Relaxed structures from a DFT study of the Si vacancy at the C core of the basal 90° Shockley partial in SiC (P63mc)

They can include metastable forms and reference structures, such as a clean host or a free molecule. Learned potentials proposed many of the starting structures, and made any amorphous part.

The defect in the dipole's cell (C448Si447, charge -1, net moment 1 μB), relaxed in r2SCAN:
895
Lattice="19.5527 -20.1928 -1.5565 17.7566 20.1928 1.5522 0 0 12.3107" pbc="T T T"
C 8.893 -5.485 -0.076
C 5.533 -2.885 -0.065
C 17.574 -17.966 -0.027
Si 19.366 -17.343 -0.025
C 19.449 -15.449 -0.021
Si 15.935 -14.797 -0.019
Si 21.239 -14.823 -0.02
C 15.966 -12.906 -0.017
C 21.279 -12.92 -0.017
Si 14.202 -12.275 -0.018
Si 19.509 -12.289 -0.017
Si 24.85 -12.314 -0.018
C 14.202 -10.403 -0.017
C 19.518 -10.396 -0.015
C 24.863 -10.401 -0.014
Si 12.427 -9.789 -0.019
Si 17.74 -9.766 -0.015
Si 23.082 -9.758 -0.014
Si 28.43 -9.771 -0.013
C 12.412 -7.917 -0.022
C 17.719 -7.874 -0.013
C 23.075 -7.847 -0.011
C 28.441 -7.838 -0.009
Si 8.885 -7.335 -0.047
Si 14.169 -7.281 -0.016
Si 19.488 -7.242 -0.012
Si 24.857 -7.202 -0.01
Si 30.234 -7.213 -0.019
C 14.13 -5.405 -0.01
C 19.435 -5.352 -0.009
C 24.829 -5.289 -0.005
C 30.262 -5.294 -0.025
Si 10.641 -4.861 -0.024
Si 5.432 -4.779 -0.049
Si 15.872 -4.748 -0.007
Si 21.199 -4.708 -0.01
Si 32.084 -4.694 -0.019
Si 26.619 -4.622 0.028
C 10.64 -3.019 -0.005
C 15.771 -2.858 0.003
C 21.083 -2.812 -0.012
C 32.165 -2.787 -0.026
Si 13.983 -2.255 0.007
Si 3.822 -2.223 -0.025
Si 19.261 -2.199 -0.006
Si 24.639 -2.117 0.009
Si 30.376 -2.112 -0.036
C 13.764 -0.371 0.031
C 4.103 -0.335 0.024
C 19.048 -0.314 -0.002
C 36.019 -0.304 -0.024
C 26.563 -2.687 0.088
Si 11.96 0.217 0.075
Si 5.999 0.265 0.077
Si 27.166 0.536 0.367
Si 9.404 0.221 1.257
Si 8.035 -4.862 1.446
C 8.075 -3.017 1.356
Si 25.074 0.534 1.401
C 20.222 -17.979 1.515
Si 22.03 -17.36 1.518
C 22.112 -15.463 1.52
C 16.802 -15.434 1.518
Si 18.581 -14.81 1.519
Si 23.914 -14.848 1.52
C 13.322 -12.884 1.522
C 18.62 -12.913 1.521
C 23.949 -12.937 1.522
Si 16.853 -12.282 1.521
Si 22.175 -12.296 1.523
C 11.546 -10.41 1.52
C 16.857 -10.399 1.522
C 22.188 -10.395 1.525
C 27.536 -10.418 1.527
Si 9.77 -9.8 1.515
Si 15.082 -9.776 1.522
Si 20.406 -9.763 1.525
Si 25.759 -9.761 1.526
C 9.763 -7.936 1.501
C 15.062 -7.894 1.522
C 20.39 -7.863 1.527
C 25.761 -7.836 1.528
Si 11.527 -7.317 1.518
Si 16.822 -7.257 1.526
Si 22.166 -7.228 1.528
Si 27.549 -7.195 1.534
C 11.507 -5.455 1.522
C 6.261 -5.441 1.496
C 16.772 -5.373 1.53
C 22.118 -5.332 1.53
C 27.557 -5.273 1.544
Si 13.24 -4.784 1.528
Si 18.524 -4.727 1.53
Si 23.891 -4.678 1.532
Si 29.386 -4.661 1.528
C 2.905 -2.862 1.508
C 13.165 -2.897 1.546
C 18.41 -2.834 1.534
C 23.773 -2.783 1.533
C 29.455 -2.763 1.527
Si 6.382 -2.34 1.506
Si 11.392 -2.307 1.536
Si 16.604 -2.218 1.543
Si 21.935 -2.176 1.531
Si 33.121 -2.177 1.515
C 1.356 -0.314 1.521
C 21.686 -0.293 1.529
C 33.36 -0.283 1.488
Si 3.172 0.306 1.526
Si 19.884 0.328 1.54
Si 35.163 0.334 1.506
Si 29.925 0.392 1.517
C 8.959 2.1 1.462
C 3.346 2.198 1.534
C 19.717 2.22 1.543
C 24.905 2.386 1.548
Si 5.171 2.801 1.54
Si 10.744 2.752 1.543
Si 21.461 2.866 1.538
Si 31.855 2.892 1.535
C 5.24 4.701 1.536
C 10.682 4.654 1.547
C 16.06 4.709 1.545
C 21.39 4.751 1.542
C 31.917 4.778 1.536
Si 7.05 5.298 1.525
Si 12.461 5.306 1.548
Si 17.829 5.354 1.542
Si 23.141 5.407 1.547
Si 28.421 5.459 1.542
C 7.073 7.222 1.536
C 12.439 7.218 1.545
C 17.793 7.25 1.54
C 23.115 7.286 1.541
C 28.421 7.323 1.536
Si 10.649 7.842 1.543
Si 16.007 7.866 1.542
Si 21.338 7.893 1.538
Si 26.647 7.921 1.542
C 10.655 9.763 1.544
C 16.005 9.762 1.54
C 21.329 9.772 1.534
C 26.641 9.781 1.531
Si 14.227 10.395 1.542
Si 19.559 10.402 1.536
Si 24.867 10.395 1.53
C 14.253 12.304 1.542
C 19.579 12.294 1.534
C 24.868 12.264 1.522
Si 16.043 12.928 1.539
Si 21.357 12.915 1.529
C 16.102 14.823 1.538
C 21.407 14.798 1.524
Si 17.901 15.453 1.533
C 18.016 17.349 1.533
Si 16.266 17.994 1.535
Si 27.661 -2.096 1.603
C 11.151 -0.426 1.612
C 16.38 -0.333 1.56
Si 14.551 0.279 1.589
C 14.373 2.172 1.562
C 30.079 2.286 1.551
Si 16.143 2.817 1.551
Si 26.657 2.991 1.597
C 26.66 4.847 1.568
C 6.761 -0.507 1.73
C 28.154 -0.242 1.732
C 8.274 -0.528 2.495
Si 8.805 -2.356 2.908
Si 8.882 -7.333 3.036
C 8.879 -5.478 3.01
Si 5.414 -4.807 3.047
Si 10.617 -4.829 3.047
C 5.496 -2.932 3.045
Si 24.68 -2.121 3.042
C 30.82 -0.252 3.007
C 24.405 -0.238 2.998
Si 22.547 0.36 3.048
Si 32.565 0.358 3.042
Si 7.931 2.711 3.008
C 7.947 4.634 3.047
C 17.571 -17.967 3.054
Si 19.364 -17.344 3.056
C 19.448 -15.45 3.058
Si 15.946 -14.784 3.059
Si 21.238 -14.824 3.059
C 15.973 -12.899 3.061
C 21.279 -12.921 3.061
Si 14.205 -12.277 3.062
Si 19.508 -12.289 3.061
Si 24.853 -12.32 3.062
C 14.204 -10.405 3.061
C 19.518 -10.397 3.063
C 24.866 -10.405 3.064
Si 12.428 -9.793 3.057
Si 17.739 -9.768 3.063
Si 23.084 -9.76 3.064
Si 28.43 -9.772 3.068
C 12.416 -7.926 3.052
C 17.719 -7.876 3.064
C 23.076 -7.848 3.066
C 28.441 -7.839 3.074
Si 14.171 -7.283 3.059
Si 19.487 -7.243 3.066
Si 24.858 -7.204 3.067
Si 30.235 -7.214 3.074
C 14.133 -5.408 3.062
C 19.434 -5.353 3.069
C 24.831 -5.292 3.067
C 30.264 -5.295 3.08
Si 15.872 -4.747 3.069
Si 21.198 -4.71 3.069
Si 32.091 -4.702 3.067
Si 26.622 -4.625 3.073
C 10.572 -2.94 3.06
C 15.768 -2.855 3.079
C 21.078 -2.817 3.069
C 32.186 -2.806 3.069
C 26.571 -2.691 3.075
Si 3.788 -2.24 3.054
Si 13.974 -2.25 3.09
Si 19.259 -2.2 3.074
Si 30.415 -2.115 3.063
C 13.689 -0.37 3.149
C 3.963 -0.343 3.074
C 19.037 -0.316 3.073
C 35.998 -0.303 3.054
Si 5.759 0.246 3.108
Si 0.5 0.321 3.064
Si 17.233 0.309 3.089
C 6.055 2.138 3.059
C 11.652 2.112 3.111
C 17.061 2.202 3.087
C 22.348 2.247 3.079
C 32.707 2.252 3.067
C 27.522 2.375 3.143
Si 13.44 2.773 3.104
Si 18.815 2.842 3.081
Si 24.064 2.931 3.098
Si 34.483 2.868 3.065
Si 29.273 2.998 3.086
C 13.369 4.674 3.089
C 18.734 4.73 3.081
C 24.025 4.802 3.096
C 29.295 4.85 3.076
Si 9.751 5.267 3.081
Si 15.147 5.329 3.086
Si 20.493 5.375 3.08
Si 25.777 5.447 3.102
Si 31.066 5.435 3.075
C 9.753 7.199 3.083
C 15.117 7.234 3.082
C 20.459 7.265 3.077
C 25.766 7.314 3.085
Si 7.974 7.85 3.08
Si 13.327 7.852 3.085
Si 18.678 7.879 3.078
Si 23.99 7.91 3.079
Si 29.306 7.92 3.076
C 13.329 9.76 3.083
C 18.671 9.767 3.076
C 23.982 9.776 3.071
Si 11.55 10.409 3.083
Si 16.897 10.398 3.078
Si 22.211 10.399 3.072
C 11.568 12.336 3.083
C 16.921 12.297 3.077
C 22.22 12.279 3.068
Si 13.367 12.945 3.08
Si 18.704 12.922 3.074
Si 23.993 12.883 3.06
C 13.415 14.847 3.078
C 18.762 14.812 3.071
Si 20.551 15.437 3.064
Si 15.227 15.465 3.076
C 15.333 17.364 3.073
Si 18.925 17.982 3.069
Si 11.804 0.21 3.212
Si 27.873 0.562 3.438
Si 8.313 0.191 4.327
Si 8.017 -4.867 4.546
C 8.046 -3.018 4.484
Si 29.969 0.537 4.465
C 8.778 2.059 4.541
C 20.226 -17.98 4.595
Si 22.033 -17.362 4.597
C 22.114 -15.465 4.597
C 16.8 -15.437 4.597
Si 23.916 -14.852 4.597
Si 18.581 -14.812 4.599
C 13.318 -12.89 4.6
C 18.619 -12.915 4.6
C 23.95 -12.941 4.599
Si 16.854 -12.283 4.601
Si 22.176 -12.298 4.6
C 11.546 -10.41 4.597
C 16.857 -10.399 4.602
C 22.189 -10.396 4.602
C 27.536 -10.423 4.604
Si 9.77 -9.802 4.593
Si 15.082 -9.775 4.6
Si 20.407 -9.763 4.602
Si 25.76 -9.763 4.604
C 9.763 -7.94 4.578
C 15.061 -7.893 4.599
C 20.392 -7.861 4.604
C 25.76 -7.836 4.607
Si 11.527 -7.322 4.583
Si 16.822 -7.257 4.603
Si 22.169 -7.226 4.605
Si 27.544 -7.186 4.612
C 6.255 -5.458 4.583
C 11.509 -5.463 4.576
C 16.771 -5.373 4.607
C 22.125 -5.327 4.607
C 27.535 -5.249 4.623
Si 13.246 -4.799 4.602
Si 18.524 -4.727 4.608
Si 23.902 -4.672 4.605
Si 29.34 -4.61 4.605
C 2.892 -2.863 4.596
C 13.179 -2.921 4.614
C 18.409 -2.835 4.612
C 23.807 -2.768 4.596
C 29.338 -2.635 4.599
Si 11.408 -2.365 4.631
Si 6.37 -2.291 4.585
Si 16.607 -2.218 4.618
Si 21.946 -2.174 4.601
Si 33.133 -2.178 4.599
C 6.551 -0.399 4.641
C 1.337 -0.315 4.608
C 16.393 -0.333 4.628
C 21.687 -0.293 4.578
C 33.363 -0.285 4.597
Si 3.145 0.302 4.623
Si 19.883 0.327 4.602
Si 35.164 0.334 4.604
Si 25.114 0.386 4.597
C 3.348 2.194 4.611
C 14.384 2.175 4.637
C 19.713 2.22 4.618
C 24.952 2.285 4.629
C 30.137 2.388 4.614
Si 10.663 2.664 4.626
Si 5.183 2.789 4.613
Si 16.147 2.819 4.628
Si 21.454 2.866 4.616
Si 31.889 2.934 4.609
C 10.643 4.605 4.624
C 5.244 4.691 4.612
C 16.063 4.71 4.624
C 21.387 4.752 4.618
C 26.657 4.834 4.643
C 31.936 4.807 4.611
Si 7.059 5.271 4.611
Si 12.439 5.281 4.626
Si 17.831 5.354 4.621
Si 23.134 5.419 4.623
Si 28.421 5.448 4.625
C 7.077 7.207 4.618
C 12.429 7.205 4.622
C 17.795 7.25 4.618
C 23.111 7.294 4.618
C 28.421 7.316 4.617
Si 10.646 7.839 4.623
Si 16.008 7.865 4.62
Si 21.336 7.894 4.616
Si 26.648 7.919 4.62
C 10.654 9.762 4.622
C 16.005 9.762 4.618
C 21.326 9.771 4.612
C 26.641 9.779 4.609
Si 14.227 10.397 4.621
Si 19.556 10.4 4.615
Si 24.866 10.393 4.608
C 14.252 12.306 4.619
C 19.573 12.289 4.613
C 24.866 12.262 4.6
Si 16.043 12.928 4.616
Si 21.349 12.905 4.608
C 16.1 14.823 4.614
C 21.392 14.784 4.604
Si 17.899 15.453 4.611
C 18.01 17.35 4.609
Si 16.259 17.993 4.612
Si 27.379 -2.067 4.669
Si 14.573 0.281 4.654
Si 26.663 2.973 4.67
C 26.89 -0.234 4.794
C 10.987 -0.545 4.851
C 9.438 -0.605 5.528
Si 8.973 -2.403 5.956
C 17.576 -17.966 6.131
Si 19.368 -17.344 6.135
C 19.451 -15.45 6.136
Si 15.935 -14.797 6.136
Si 21.24 -14.826 6.137
C 15.967 -12.907 6.138
C 21.28 -12.922 6.139
Si 14.203 -12.276 6.138
Si 19.509 -12.289 6.138
Si 24.854 -12.324 6.14
C 14.203 -10.404 6.138
C 19.518 -10.397 6.14
C 24.866 -10.407 6.142
Si 12.427 -9.791 6.135
Si 17.74 -9.766 6.14
Si 23.084 -9.761 6.142
Si 28.431 -9.774 6.143
C 12.412 -7.921 6.129
C 17.719 -7.874 6.142
C 23.076 -7.849 6.144
C 28.442 -7.84 6.146
Si 8.881 -7.339 6.116
Si 14.17 -7.284 6.138
Si 19.488 -7.242 6.143
Si 24.858 -7.204 6.146
Si 30.235 -7.214 6.137
C 8.888 -5.491 6.09
C 14.132 -5.41 6.142
C 19.435 -5.352 6.146
C 30.262 -5.294 6.13
Si 10.648 -4.89 6.132
Si 5.419 -4.789 6.122
Si 15.872 -4.749 6.146
Si 21.199 -4.708 6.145
Si 32.084 -4.694 6.137
C 10.659 -3.068 6.145
C 5.5 -2.91 6.117
C 21.083 -2.812 6.143
C 32.166 -2.787 6.13
Si 3.794 -2.227 6.137
Si 19.26 -2.199 6.15
Si 30.377 -2.112 6.12
C 24.229 -0.262 6.101
C 36.015 -0.305 6.139
C 30.642 -0.219 6.072
Si 22.483 0.35 6.128
Si 32.498 0.368 6.115
C 32.695 2.254 6.146
Si 7.922 2.648 6.142
Si 34.479 2.865 6.148
C 23.982 9.775 6.15
C 22.217 12.274 6.147
Si 23.99 12.875 6.142
Si 20.546 15.436 6.147
C 24.829 -5.29 6.15
Si 26.619 -4.623 6.184
C 15.773 -2.859 6.154
C 26.563 -2.687 6.243
Si 13.984 -2.253 6.158
Si 24.639 -2.117 6.165
C 13.752 -0.37 6.189
C 3.984 -0.336 6.158
C 19.048 -0.314 6.153
Si 0.507 0.32 6.154
Si 5.828 0.25 6.199
Si 17.229 0.308 6.169
C 6.052 2.144 6.155
C 11.66 2.105 6.167
C 17.059 2.201 6.168
C 22.339 2.246 6.15
C 27.51 2.353 6.222
Si 13.437 2.777 6.168
Si 18.815 2.839 6.161
Si 24.059 2.935 6.151
Si 29.264 2.946 6.169
C 7.952 4.598 6.156
C 13.367 4.674 6.164
C 18.733 4.728 6.16
C 24.022 4.804 6.155
C 29.288 4.819 6.162
Si 9.746 5.248 6.164
Si 15.145 5.328 6.162
Si 20.493 5.374 6.158
Si 25.777 5.445 6.175
Si 31.059 5.424 6.152
C 9.752 7.188 6.161
C 15.116 7.232 6.159
C 20.459 7.264 6.157
C 25.765 7.312 6.161
Si 7.975 7.842 6.159
Si 13.325 7.844 6.161
Si 18.678 7.878 6.157
Si 23.99 7.909 6.157
Si 29.306 7.921 6.153
C 13.33 9.754 6.159
C 18.671 9.766 6.155
Si 11.552 10.402 6.161
Si 16.897 10.397 6.157
Si 22.21 10.396 6.151
C 11.574 12.323 6.162
C 16.92 12.296 6.156
Si 13.37 12.942 6.16
Si 18.702 12.921 6.152
C 13.421 14.843 6.161
C 18.758 14.811 6.151
Si 15.231 15.464 6.156
C 15.341 17.362 6.156
Si 18.916 17.982 6.153
Si 11.92 0.214 6.259
Si 27.166 0.536 6.522
C 8.106 -2.978 7.534
Si 9.132 -0.046 7.54
Si 8.044 -4.832 7.618
Si 6.423 -2.252 7.625
C 33.362 -0.283 7.647
Si 25.074 0.535 7.556
C 20.228 -17.978 7.676
C 22.114 -15.465 7.678
C 16.802 -15.434 7.674
Si 23.917 -14.856 7.677
Si 18.581 -14.809 7.674
C 13.322 -12.884 7.677
C 18.619 -12.913 7.676
C 23.949 -12.943 7.679
Si 16.853 -12.282 7.676
Si 22.176 -12.298 7.678
C 11.547 -10.41 7.676
C 16.857 -10.399 7.677
C 22.189 -10.397 7.68
C 27.538 -10.422 7.681
Si 9.77 -9.802 7.672
Si 15.081 -9.776 7.678
Si 20.407 -9.764 7.68
Si 25.76 -9.764 7.681
C 9.765 -7.94 7.659
C 15.061 -7.894 7.678
C 20.39 -7.863 7.682
C 25.762 -7.838 7.684
Si 11.531 -7.326 7.674
Si 16.821 -7.257 7.681
Si 22.166 -7.229 7.683
Si 27.549 -7.195 7.689
C 11.516 -5.474 7.677
C 6.271 -5.431 7.658
C 16.771 -5.373 7.685
C 22.118 -5.333 7.685
C 27.557 -5.273 7.699
Si 13.244 -4.79 7.681
Si 18.523 -4.727 7.686
Si 23.891 -4.679 7.687
Si 29.386 -4.661 7.683
C 2.908 -2.857 7.681
C 13.183 -2.906 7.692
C 18.409 -2.834 7.689
C 23.773 -2.783 7.688
C 29.455 -2.763 7.682
Si 11.413 -2.318 7.681
Si 16.602 -2.218 7.697
Si 21.934 -2.176 7.687
Si 33.121 -2.177 7.673
C 6.713 -0.418 7.653
C 1.359 -0.314 7.699
C 16.378 -0.334 7.715
C 21.687 -0.293 7.684
Si 3.181 0.302 7.707
Si 14.544 0.275 7.741
Si 19.885 0.327 7.696
Si 35.165 0.334 7.669
Si 29.925 0.392 7.672
C 8.905 1.957 7.669
C 3.348 2.196 7.694
C 14.367 2.169 7.715
C 19.718 2.22 7.698
C 30.079 2.286 7.706
C 24.905 2.386 7.703
Si 10.7 2.671 7.706
Si 5.174 2.793 7.687
Si 16.137 2.814 7.706
Si 21.461 2.866 7.694
Si 31.855 2.892 7.691
C 10.66 4.606 7.702
C 5.241 4.694 7.692
C 16.057 4.706 7.701
C 21.39 4.751 7.698
C 26.66 4.847 7.723
C 31.917 4.778 7.691
Si 7.059 5.265 7.692
Si 12.443 5.281 7.703
Si 17.827 5.352 7.698
Si 23.141 5.407 7.702
Si 28.421 5.459 7.697
C 7.077 7.203 7.696
C 12.431 7.203 7.7
C 17.792 7.249 7.697
C 23.115 7.286 7.697
C 28.422 7.323 7.692
Si 10.646 7.832 7.701
Si 16.005 7.863 7.698
Si 21.338 7.892 7.695
Si 26.647 7.92 7.697
C 10.654 9.757 7.7
C 16.005 9.76 7.697
C 21.328 9.77 7.692
C 26.641 9.779 7.687
Si 14.226 10.393 7.699
Si 19.558 10.4 7.693
Si 24.866 10.393 7.688
C 14.252 12.302 7.699
C 19.575 12.291 7.691
C 24.865 12.259 7.681
Si 16.043 12.927 7.696
Si 21.352 12.91 7.686
C 16.101 14.822 7.695
C 21.397 14.791 7.684
Si 17.9 15.452 7.693
C 18.013 17.349 7.696
Si 16.264 17.993 7.696
Si 27.661 -2.096 7.758
C 11.102 -0.451 7.76
Si 26.657 2.992 7.752
C 28.154 -0.242 7.887
Si 8.937 -2.213 9.028
C 17.571 -17.965 9.21
Si 19.364 -17.341 9.211
C 19.447 -15.447 9.213
Si 15.945 -14.783 9.214
Si 21.237 -14.823 9.214
C 15.973 -12.898 9.216
C 21.278 -12.92 9.216
Si 14.205 -12.277 9.217
Si 19.508 -12.289 9.216
Si 24.854 -12.32 9.215
C 14.204 -10.405 9.217
C 19.518 -10.397 9.218
C 24.866 -10.405 9.219
Si 12.429 -9.793 9.215
Si 17.739 -9.767 9.218
Si 23.084 -9.76 9.219
Si 28.431 -9.772 9.222
C 12.417 -7.926 9.212
C 17.718 -7.875 9.22
C 23.076 -7.848 9.221
C 28.441 -7.839 9.228
Si 8.886 -7.325 9.192
Si 14.17 -7.282 9.216
Si 19.487 -7.243 9.221
Si 24.858 -7.204 9.222
Si 30.235 -7.214 9.229
C 8.892 -5.47 9.165
C 14.132 -5.407 9.22
C 19.433 -5.353 9.224
C 24.831 -5.293 9.222
C 30.264 -5.295 9.235
Si 5.441 -4.765 9.199
Si 10.634 -4.831 9.199
Si 15.871 -4.747 9.226
Si 21.197 -4.71 9.224
Si 32.09 -4.702 9.223
Si 26.622 -4.625 9.228
C 10.631 -2.97 9.209
C 5.554 -2.873 9.196
C 15.768 -2.856 9.236
C 21.077 -2.817 9.225
C 32.184 -2.806 9.225
C 26.571 -2.691 9.23
Si 13.972 -2.251 9.243
Si 3.833 -2.22 9.212
Si 19.257 -2.2 9.229
Si 24.68 -2.121 9.197
Si 30.414 -2.115 9.218
C 4.074 -0.333 9.243
C 19.037 -0.316 9.228
C 30.819 -0.251 9.162
C 36.006 -0.302 9.219
C 24.405 -0.238 9.153
Si 0.514 0.322 9.234
Si 5.952 0.264 9.196
Si 17.232 0.307 9.242
Si 22.547 0.36 9.203
Si 32.563 0.358 9.198
C 6.062 2.15 9.21
C 17.06 2.201 9.241
C 22.348 2.247 9.235
C 32.707 2.253 9.223
Si 7.92 2.622 9.191
Si 2.486 2.83 9.235
Si 18.814 2.841 9.235
Si 34.482 2.869 9.221
Si 29.272 2.998 9.241
C 7.957 4.582 9.225
C 13.361 4.662 9.244
C 18.733 4.729 9.236
C 29.295 4.85 9.231
Si 9.745 5.236 9.238
Si 15.141 5.323 9.241
Si 20.493 5.375 9.235
Si 31.066 5.435 9.23
C 9.752 7.181 9.239
C 15.113 7.23 9.238
C 20.459 7.265 9.234
C 25.766 7.314 9.24
Si 7.976 7.843 9.234
Si 13.321 7.841 9.239
Si 18.678 7.879 9.234
Si 23.991 7.91 9.235
Si 29.306 7.92 9.232
C 13.327 9.754 9.238
C 18.672 9.767 9.233
C 23.983 9.776 9.228
Si 11.55 10.406 9.238
Si 16.898 10.398 9.234
Si 22.213 10.402 9.229
C 11.568 12.334 9.238
C 16.923 12.297 9.233
C 22.223 12.283 9.225
Si 13.367 12.945 9.235
Si 18.706 12.924 9.23
Si 23.997 12.892 9.219
C 13.414 14.847 9.234
C 18.764 14.814 9.23
Si 20.554 15.443 9.226
Si 15.227 15.465 9.233
C 15.333 17.364 9.233
Si 18.928 17.984 9.237
C 13.681 -0.375 9.298
Si 11.773 0.194 9.339
C 11.644 2.09 9.265
C 27.522 2.375 9.298
Si 13.429 2.761 9.257
Si 24.064 2.931 9.253
C 24.025 4.802 9.252
Si 25.777 5.447 9.257
Si 27.872 0.562 9.593
C 8.127 -2.949 10.613
Si 29.968 0.538 10.62
C 20.228 -17.977 10.746
Si 22.035 -17.359 10.749
Si 9.771 -9.801 10.747
C 9.766 -7.939 10.732
Si 11.528 -7.317 10.744
C 11.51 -5.457 10.742
C 6.281 -5.428 10.73
Si 8.05 -4.82 10.687
C 2.916 -2.851 10.748
Si 6.473 -2.222 10.724
C 21.687 -0.294 10.734
C 22.113 -15.462 10.751
C 16.799 -15.435 10.752
Si 23.915 -14.851 10.75
Si 18.579 -14.81 10.753
C 13.318 -12.89 10.756
C 18.619 -12.913 10.755
C 23.949 -12.939 10.753
Si 16.853 -12.282 10.756
Si 22.175 -12.297 10.755
C 11.547 -10.41 10.753
C 16.857 -10.398 10.757
C 22.189 -10.395 10.757
C 27.536 -10.419 10.758
Si 15.081 -9.774 10.756
Si 20.407 -9.762 10.757
Si 25.759 -9.76 10.758
C 15.061 -7.892 10.756
C 20.392 -7.861 10.76
C 25.76 -7.835 10.762
Si 16.822 -7.256 10.759
Si 22.169 -7.225 10.76
Si 27.544 -7.185 10.767
C 16.771 -5.372 10.764
C 22.124 -5.327 10.762
C 27.535 -5.249 10.778
Si 13.244 -4.791 10.76
Si 18.523 -4.727 10.764
Si 23.902 -4.671 10.76
Si 29.34 -4.61 10.76
C 13.177 -2.911 10.778
C 18.408 -2.835 10.768
C 23.807 -2.768 10.752
C 29.337 -2.635 10.754
Si 11.402 -2.342 10.778
Si 16.605 -2.219 10.774
Si 21.946 -2.174 10.756
Si 33.132 -2.177 10.754
Si 27.379 -2.067 10.825
C 1.388 -0.312 10.77
C 6.871 -0.274 10.8
C 16.393 -0.334 10.782
C 33.362 -0.284 10.752
Si 3.229 0.304 10.78
Si 14.574 0.278 10.798
Si 19.883 0.327 10.757
Si 35.162 0.336 10.759
Si 25.114 0.386 10.752
C 8.716 1.883 10.753
C 3.367 2.194 10.774
C 14.386 2.172 10.788
C 19.713 2.22 10.772
C 24.952 2.285 10.784
C 30.136 2.389 10.77
Si 10.654 2.607 10.79
Si 5.199 2.778 10.772
Si 16.148 2.817 10.78
Si 21.455 2.866 10.771
Si 31.888 2.935 10.764
Si 26.663 2.973 10.826
C 10.628 4.57 10.785
C 5.25 4.685 10.772
C 16.062 4.708 10.778
C 21.387 4.752 10.773
C 26.657 4.834 10.799
C 31.936 4.807 10.766
Si 7.061 5.272 10.76
Si 12.432 5.264 10.781
Si 17.831 5.354 10.775
Si 23.134 5.42 10.778
Si 28.421 5.448 10.78
C 7.077 7.207 10.768
C 12.424 7.194 10.778
C 17.794 7.25 10.773
C 23.111 7.294 10.774
C 28.422 7.316 10.773
Si 10.645 7.836 10.775
Si 16.007 7.865 10.774
Si 21.336 7.897 10.772
Si 26.647 7.919 10.776
C 10.654 9.76 10.776
C 16.005 9.762 10.773
C 21.329 9.775 10.769
C 26.641 9.779 10.765
Si 14.227 10.396 10.774
Si 19.56 10.404 10.77
Si 24.868 10.397 10.764
C 14.252 12.306 10.774
C 19.581 12.296 10.768
C 24.871 12.267 10.756
Si 16.044 12.929 10.772
Si 21.359 12.919 10.763
C 16.101 14.824 10.771
C 21.412 14.804 10.761
Si 17.901 15.455 10.769
C 18.013 17.352 10.772
Si 16.262 17.994 10.772
C 26.89 -0.234 10.95
C 8.346 0.335 10.941
C 10.966 -0.505 10.988
C 9.376 -0.436 11.706
Si 8.962 -2.33 12.126
C 30.64 -0.219 12.227
C 24.229 -0.262 12.256
Si 0.514 0.323 12.296
Si 17.229 0.308 12.323
Si 22.483 0.35 12.283
Si 32.496 0.369 12.269
C 11.682 2.108 12.328
C 6.085 2.155 12.343
C 17.059 2.201 12.322
C 22.339 2.246 12.305
C 32.694 2.255 12.301
Si 7.932 2.702 12.294
Si 13.453 2.782 12.321
Si 18.815 2.839 12.315
Si 24.059 2.935 12.307
Si 29.264 2.946 12.324
Si 34.477 2.866 12.302
C 7.951 4.63 12.301
C 13.372 4.677 12.32
C 18.734 4.728 12.314
C 24.022 4.804 12.31
C 29.288 4.819 12.317
Si 9.749 5.261 12.314
Si 15.149 5.331 12.315
Si 20.494 5.374 12.313
Si 25.777 5.445 12.331
Si 31.059 5.424 12.308
C 9.754 7.195 12.315
C 15.117 7.234 12.313
C 20.459 7.265 12.311
C 25.765 7.312 12.317
Si 7.974 7.85 12.309
Si 13.326 7.847 12.313
Si 18.679 7.88 12.311
Si 23.991 7.91 12.312
Si 29.306 7.922 12.309
C 13.33 9.756 12.312
C 18.672 9.768 12.309
C 23.983 9.777 12.304
Si 11.552 10.404 12.314
Si 16.898 10.399 12.311
Si 22.214 10.403 12.305
C 11.574 12.324 12.316
C 16.923 12.298 12.31
C 22.227 12.286 12.301
Si 13.37 12.942 12.315
Si 18.707 12.925 12.307
Si 24.002 12.894 12.293
C 13.42 14.843 12.315
C 18.766 14.815 12.305
Si 20.557 15.447 12.299
Si 15.23 15.464 12.311
C 15.339 17.362 12.311
Si 18.935 17.986 12.308
C 27.51 2.353 12.378
